Relaxed structures: amorphous C72Si28 at 2.599 g/cm³

A learned potential made each cell by melting and quenching, and DFT then relaxed it at 0 K.

A cell of the glass, at a fixed density (C72Si28), relaxed in r2SCAN+rVV10:
100
Lattice="10.1799 0 0 0 10.1799 0 0 0 10.1799" pbc="T T T"
Si 9.823 8.462 0.116
C 6.777 4.695 0.247
Si 1.027 1.531 0.294
C 0.944 9.815 0.294
C 7.994 5.504 0.402
C 2.35 7.722 0.534
Si 6.928 0.094 0.701
C 6.681 3.396 0.733
C 2.094 9.189 0.732
Si 3.349 3.47 1.042
Si 4.133 7.491 1.15
C 8.94 4.719 1.347
C 0.296 5.118 1.453
C 8.018 1.536 1.636
Si 0.836 7.03 1.65
C 3.047 9.832 1.627
C 1.925 2.421 1.784
C 4.192 9.16 1.912
C 7.305 2.873 1.993
C 3.067 4.949 2.188
C 3.588 6.197 2.408
Si 1.431 4.076 2.645
C 8.126 4.074 2.579
Si 5.719 9.841 2.603
C 8.281 0.919 2.82
Si 2.567 1.01 2.79
C 5.314 1.461 3.022
C 6.159 2.598 2.977
C 1.609 7.549 3.348
C 6.904 4.763 3.419
C 3.021 7.156 3.441
C 5.925 3.744 3.723
C 4.1 1.515 3.762
C 7.98 0.254 3.924
C 8.165 6.783 3.948
Si 1.343 9.425 4.03
C 6.94 5.959 4.099
C 9.28 6.039 4.143
Si 9.149 4.134 4.221
Si 5.591 8.247 4.346
C 0.826 3.731 4.372
C 3.815 7.774 4.387
Si 8.345 8.614 4.442
C 4.874 3.698 4.686
C 4.02 2.527 4.75
Si 0.507 7.035 4.763
Si 0.703 1.932 4.952
C 10.053 8.811 5.039
C 6.071 6.502 5.164
C 7.772 0.741 5.296
C 2.52 9.56 5.511
C 4.375 4.649 5.615
C 3.432 8.504 5.595
C 6.879 8.704 5.697
Si 8.722 2.257 5.835
C 3.157 2.646 5.86
C 4.877 5.93 5.872
Si 1.303 4.518 6.061
C 1.005 6.237 6.248
C 6.843 7.328 6.181
C 3.238 4.018 6.341
C 7.369 9.977 6.261
C 2.076 1.769 6.381
C 2.361 0.285 6.641
Si 0.526 9.499 6.724
C 4.032 8.117 6.83
C 4.324 6.738 6.944
C 7.46 6.735 7.256
C 0.619 3.458 7.534
C 7.658 5.343 7.503
Si 6.821 3.731 7.61
Si 0.763 7.389 7.606
C 1.479 2.385 7.655
C 7.66 10.174 7.683
C 3.241 0.047 7.836
C 4.027 9.027 7.979
Si 8.168 1.816 8.09
Si 3.616 4.311 8.144
C 3.885 6.154 8.272
C 8.024 7.616 8.318
C 7.894 9.103 8.534
C 5.303 3.852 8.662
C 3.35 1.09 8.783
C 10.115 4.036 8.763
Si 8.949 5.427 8.814
C 9.487 7.223 8.767
C 2.206 2.094 8.961
Si 2.283 6.767 9.125
C 4.93 8.877 9.126
C 5.058 6.237 9.215
C 4.571 1.083 9.519
C 2.581 3.551 9.486
C 5.717 5.065 9.466
C 5.355 10.114 9.694
C 5.37 7.555 9.831
Si 1.231 4.783 9.869
Si 5.172 2.703 10.125
Si 9.271 2.752 10.079
Si 7.268 7.366 10.072
C 8.083 9.122 10.07

A cell of the glass, at a fixed density (C72Si28), relaxed in r2SCAN+rVV10:
100
Lattice="10.1799 0 0 0 10.1799 0 0 0 10.1799" pbc="T T T"
C 1.194 0.428 0.151
C 2.084 1.465 0.211
C 0.191 7.724 0.327
Si 5.26 9.301 0.524
C 8.244 3.568 0.639
C 2.582 6.133 0.56
C 7.185 4.52 0.71
C 8.606 1.316 0.818
C 4.9 5.048 0.815
C 9.026 10.062 0.867
C 0.282 0.305 1.243
C 3.829 2.308 1.31
C 3.639 5.363 1.281
C 2.477 1.99 1.426
C 5.971 4.159 1.381
Si 1.895 7.625 1.357
C 8.097 2.389 1.519
Si 6.809 7.735 1.597
Si 9.048 8.328 1.743
Si 3.502 9.233 2.081
C 5.921 2.979 2.28
C 0.509 0.904 2.46
C 4.694 2.221 2.46
C 7.136 2.238 2.568
C 1.863 1.559 2.696
Si 9.455 5.364 2.825
Si 2.922 5.072 3.029
C 2.929 0.544 3.237
C 4.341 1.152 3.348
C 0.538 6.729 3.274
C 1.967 6.739 3.257
C 7.254 1.183 3.543
C 9.934 7.988 3.534
C 9.801 0.657 3.586
Si 1.57 3.224 3.673
C 10.021 3.878 3.736
Si 6.559 6.996 3.809
C 8.477 0.495 3.922
C 8.04 5.699 4.146
Si 5.769 0.356 4.242
Si 3.107 8.063 4.15
Si 0.514 9.487 4.422
C 2.366 9.822 4.384
C 3.808 4.925 4.715
C 6.381 8.746 4.681
C 9.207 3.664 4.847
C 7.931 4.408 4.868
Si 9.464 6.69 5.042
C 4.375 3.625 5.233
Si 4.967 6.202 5.305
Si 7.984 9.259 5.412
C 1.904 3.143 5.524
C 3.415 2.762 5.728
C 2.586 0.05 5.769
Si 6.32 3.876 5.821
C 3.93 7.641 5.859
Si 2.35 4.877 5.96
C 0.943 6.152 5.967
C 5.387 0.501 6.218
Si 0.104 2.977 6.298
Si 5.359 8.774 6.273
C 0.27 9.606 6.341
C 8.552 7.621 6.382
Si 3.749 1.183 6.553
C 6.567 1.116 6.739
C 1.651 9.949 6.71
C 7.751 0.33 6.82
C 5.934 5.452 6.752
Si 9.502 0.926 7.019
C 1.226 7.033 6.975
C 6.398 2.513 7.145
Si 7.213 6.749 7.419
Si 10.032 8.136 7.424
Si 3.072 6.998 7.502
C 3.013 5.011 7.767
C 6.149 8.215 7.915
C 1.947 0.044 8.097
C 2.999 0.971 8.229
Si 4.908 4.654 8.196
C 5.763 2.838 8.323
Si 10.173 4.193 8.417
Si 7.222 9.671 8.556
C 1.798 4.777 8.71
C 9.397 0.839 8.857
C 7.965 6.052 9.001
C 9.412 5.817 9.077
Si 4.814 7.541 9.133
C 0.009 8.76 9.242
C 1.124 9.815 9.183
C 3.128 1.617 9.444
C 5.498 1.822 9.405
C 8.99 9.706 9.512
C 6.019 0.54 9.554
C 9.121 1.843 9.746
C 9.114 3.253 9.698
C 5.453 5.719 9.721
C 1.63 5.71 9.766
C 0.242 6.365 9.84
C 6.981 5.579 9.891
C 4.245 2.132 10.129

A cell of the glass, at a fixed density (C72Si28), relaxed in r2SCAN+rVV10:
100
Lattice="10.1799 0 0 0 10.1799 0 0 0 10.1799" pbc="T T T"
C 8.291 4.918 0.305
Si 9.294 0.739 0.435
C 8.057 3.372 0.46
Si 0.089 4.981 0.712
C 9.108 2.553 0.763
C 2.841 3.669 0.936
Si 8.78 8.088 0.887
Si 1.682 2.032 1.039
C 0.413 8.167 1.017
C 1.284 9.469 1.049
Si 4.269 2.511 1.121
C 7.064 0.205 1.282
C 0.15 3.177 1.264
Si 5.212 5.596 1.344
C 5.65 3.741 1.506
Si 7.534 6.217 1.519
C 0.551 0.539 1.571
C 8.294 9.682 1.585
C 0.961 7.292 1.913
C 2.442 9.11 1.982
C 3.182 1.324 2.084
Si 7.093 2.9 2.227
C 6.751 1.086 2.364
Si 3.314 4.741 2.374
C 0.549 5.928 2.365
C 3.36 10.05 2.382
C 2.18 7.792 2.475
C 10.019 0.742 2.936
C 8.726 9.974 3.014
Si 9.955 2.732 3.122
Si 8.934 5.529 3.203
C 1.85 5.599 3.192
C 8.336 3.668 3.316
C 2.554 6.908 3.483
C 7.351 0.298 3.552
C 4.211 9.801 3.593
C 6.647 9.057 3.765
Si 3.234 2.054 3.876
C 8.917 8.734 3.93
C 3.543 3.887 4.022
C 5.23 8.76 4.016
C 7.605 8.152 4.12
C 4.57 0.899 4.343
C 2.083 4.556 4.352
C 0.849 3.676 4.48
C 4.814 7.354 4.461
Si 0.544 0.226 4.566
C 3.422 6.875 4.58
C 10.06 8.666 4.716
C 5.818 6.417 4.754
C 7.486 0.94 4.93
C 3.481 10.116 4.889
C 2.226 0.797 5.001
Si 7.727 4.098 5.024
C 8.442 5.945 4.967
C 7.264 6.945 5.004
Si 5.227 4.611 5.086
Si 5.9 1.389 5.497
C 0.082 4.034 5.563
Si 9.038 1.304 5.845
Si 2.367 5.757 5.816
C 0.169 7.747 5.758
Si 4.893 9.219 5.901
C 9.06 3.241 6.026
C 9.498 6.449 6.019
C 0.417 5.327 6.327
C 7.326 7.481 6.435
C 1.07 7.942 6.822
Si 2.174 0.775 6.867
C 6.374 8.416 6.858
C 5.034 0.655 6.995
C 8.546 7.114 7.08
Si 4.119 4.783 7.19
C 1.685 9.158 7.388
C 3.821 1.318 7.45
Si 8.678 3.492 7.852
C 1.709 3.126 8.036
Si 0.508 4.547 8.02
C 6.468 9.19 8.016
C 5.731 0.179 8.11
Si 9.435 1.292 8.241
C 1.222 1.749 8.236
C 3.09 3.423 8.304
C 8.977 7.479 8.373
C 3.971 2.22 8.487
C 5.251 5.507 8.601
Si 0.702 7.318 8.682
Si 7.167 5.027 8.757
C 1.604 8.955 8.773
C 7.137 9.043 9.255
C 5.72 0.721 9.375
C 1.149 5.61 9.413
C 8.245 8.209 9.352
C 1.71 1.116 9.539
C 5.003 1.999 9.562
Si 2.844 4.804 9.697
C 4.515 5.682 9.745
C 1.675 9.925 9.789
Si 6.321 3.312 9.956
C 6.605 10.11 10.15
